Relaxed crystal structures

Pb7BiTe8 (Fm-3m), relaxed in r2SCAN:
{"group": "Fm-3m", "cell": {"a": 13.053}, "sites": [["Bi", "4a", 0, 0, 0], ["Pb", "4b", 0.5, 0.5, 0.5], ["Pb", "24d", 0, 0.25, 0.25], ["Te", "8c", 0.25, 0.25, 0.25], ["Te", "24e", 0.2473, 0, 0]]}

Nb3Sb4Te3 (Im-3m), relaxed in r2SCAN:
{"group": "Im-3m", "cell": {"a": 9.897}, "sites": [["Nb", "12e", 0.3447, 0, 0], ["Te", "12d", 0.25, 0, 0.5], ["Sb", "16f", 0.1602, 0.1602, 0.1602]]}

TlPb15Te16 (Im-3m), relaxed in r2SCAN:
{"group": "Im-3m", "cell": {"a": 13.059}, "sites": [["Tl", "2a", 0, 0, 0], ["Pb", "6b", 0, 0.5, 0.5], ["Pb", "24h", 0, 0.2498, 0.2498], ["Te", "8c", 0.25, 0.25, 0.25], ["Te", "12d", 0.25, 0, 0.5], ["Te", "12e", 0.2522, 0, 0]]}

Pb16HTe16 (I4mm), no spin, relaxed in r2SCAN:
{"group": "I4mm", "cell": {"a": 13.057, "c": 13.272}, "sites": [["Pb", "2a", 0, 0, 0.978], ["Pb", "2a", 0, 0, 0.5074], ["Pb", "4b", 0, 0.5, 0.0004], ["Pb", "8c", 0.2498, 0.2498, -0.0003], ["Pb", "8d", 0.2514, 0, 0.25], ["Pb", "8d", 0.2511, 0, 0.7483], ["Te", "8c", 0.2502, 0.2502, 0.261], ["Te", "2a", 0, 0, 0.2709], ["Te", "2a", 0, 0, 0.7407], ["Te", "8d", 0.2487, 0, 0.0112], ["Te", "8d", 0.2508, 0, 0.5107], ["Te", "4b", 0, 0.5, 0.2605], ["H", "2a", 0, 0, 0.1295]]}

RhRu3Te8 (R-3), relaxed in r2SCAN:
{"group": "R-3", "cell": {"a": 9.127, "c": 11.153}, "sites": [["Rh", "3a", 0, 0, 0], ["Ru", "9e", 0.5, 0, 0], ["Te", "6c", 0, 0, 0.3713], ["Te", "18f", 0.2554, 0.0056, 0.8755]]}

Rh4Sb3Te5 (R3), relaxed in r2SCAN:
{"group": "R3", "cell": {"a": 9.132, "c": 11.203}, "sites": [["Rh", "3a", 0, 0, 0], ["Rh", "9b", 0.4981, 0.0015, 0.0025], ["Te", "3a", 0, 0, 0.3725], ["Te", "3a", 0, 0, 0.6316], ["Sb", "9b", 0.2496, 0.0031, 0.878], ["Te", "9b", 0.7497, 0.9983, 0.1262]]}

CoRuTe4 (P21/c), relaxed in r2SCAN:
{"group": "P2_1/c", "cell": {"a": 6.398, "b": 6.441, "c": 6.429, "beta": 89.75}, "sites": [["Co", "2a", 0, 0, 0], ["Ru", "2d", 0.5, 0, 0.5], ["Te", "4e", 0.3714, 0.373, 0.373], ["Te", "4e", 0.1269, 0.6291, 0.873]]}

CoRuTe4 (P21/c), no spin, relaxed in r2SCAN:
{"group": "P2_1/c", "cell": {"a": 6.351, "b": 6.389, "c": 6.387, "beta": 89.65}, "sites": [["Co", "2a", 0, 0, 0], ["Ru", "2d", 0.5, 0, 0.5], ["Te", "4e", 0.3664, 0.3723, 0.3725], ["Te", "4e", 0.1275, 0.6338, 0.8671]]}

RuIrTe4 (P21/c), relaxed in r2SCAN:
{"group": "P2_1/c", "cell": {"a": 6.458, "b": 6.465, "c": 6.463, "beta": 89.82}, "sites": [["Ir", "2a", 0, 0, 0], ["Ru", "2d", 0.5, 0, 0.5], ["Te", "4e", 0.3724, 0.3683, 0.3685], ["Te", "4e", 0.1342, 0.63, 0.8699]]}

Ru3IrTe8 (R-3), relaxed in r2SCAN:
{"group": "R-3", "cell": {"a": 9.115, "c": 11.159}, "sites": [["Ir", "3a", 0, 0, 0], ["Ru", "9e", 0.5, 0, 0], ["Te", "6c", 0, 0, 0.3711], ["Te", "18f", 0.2553, 0.0064, 0.8755]]}

Pb15InTe16 (Im-3m), relaxed in revTPSS:
{"group": "Im-3m", "cell": {"a": 12.969}, "sites": [["In", "2a", 0, 0, 0], ["Pb", "6b", 0, 0.5, 0.5], ["Pb", "24h", 0, 0.2498, 0.2498], ["Te", "8c", 0.25, 0.25, 0.25], ["Te", "12d", 0.25, 0, 0.5], ["Te", "12e", 0.2453, 0, 0]]}

Ru3IrTe6Se2 (R-3), relaxed in r2SCAN:
{"group": "R-3", "cell": {"a": 8.904, "c": 11.178}, "sites": [["Ir", "3a", 0, 0, 0], ["Ru", "9e", 0.5, 0, 0], ["Se", "6c", 0, 0, 0.3698], ["Te", "18f", 0.2555, 0.0072, 0.8743]]}

Ru3IrTe8 (P2/m), relaxed in r2SCAN:
{"group": "P2/m", "cell": {"a": 5.38, "b": 8.115, "c": 6.446, "beta": 89.93}, "sites": [["Ir", "1a", 0, 0, 0], ["Ru", "1b", 0, 0.5, 0], ["Ru", "2l", 0.5, 0.25, 0.5], ["Te", "2m", 0.2228, 0, 0.3691], ["Te", "2n", 0.2215, 0.5, 0.3665], ["Te", "4o", 0.7206, 0.2528, 0.134]]}

Ru3IrHTe8 (P-1), no spin, relaxed in r2SCAN:
{"group": "P-1", "cell": {"a": 6.497, "b": 6.494, "c": 6.497, "alpha": 89.36, "beta": 89.44, "gamma": 89.33}, "sites": [["Ru", "1a", 0, 0, 0], ["Ir", "1g", 0, 0.5, 0.5], ["Ru", "1f", 0.5, 0, 0.5], ["Ru", "1e", 0.5, 0.5, 0], ["Te", "2i", 0.3433, 0.3406, 0.3403], ["Te", "2i", 0.1346, 0.6296, 0.8722], ["Te", "2i", 0.6278, 0.8701, 0.1333], ["Te", "2i", 0.8677, 0.1305, 0.6294], ["H", "1h", 0.5, 0.5, 0.5]]}

Ru3IrTe8 (Pnma), relaxed in r2SCAN:
{"group": "Pnma", "cell": {"a": 52.147, "b": 4.034, "c": 5.349}, "sites": [["Ir", "4c", 0.0347, 0.25, 0.9844], ["Ru", "4c", 0.0955, 0.75, 0.4886], ["Ru", "4c", 0.1574, 0.25, -0.0132], ["Ru", "4c", 0.2191, 0.75, 0.4872], ["Te", "4c", 0.0129, 0.75, 0.2371], ["Te", "4c", 0.0501, 0.75, 0.7049], ["Te", "4c", 0.0792, 0.25, 0.2096], ["Te", "4c", 0.112, 0.25, 0.7688], ["Te", "4c", 0.141, 0.75, 0.2676], ["Te", "4c", 0.1738, 0.75, 0.7064], ["Te", "4c", 0.2027, 0.25, 0.2067], ["Te", "4c", 0.2355, 0.25, 0.7677]]}
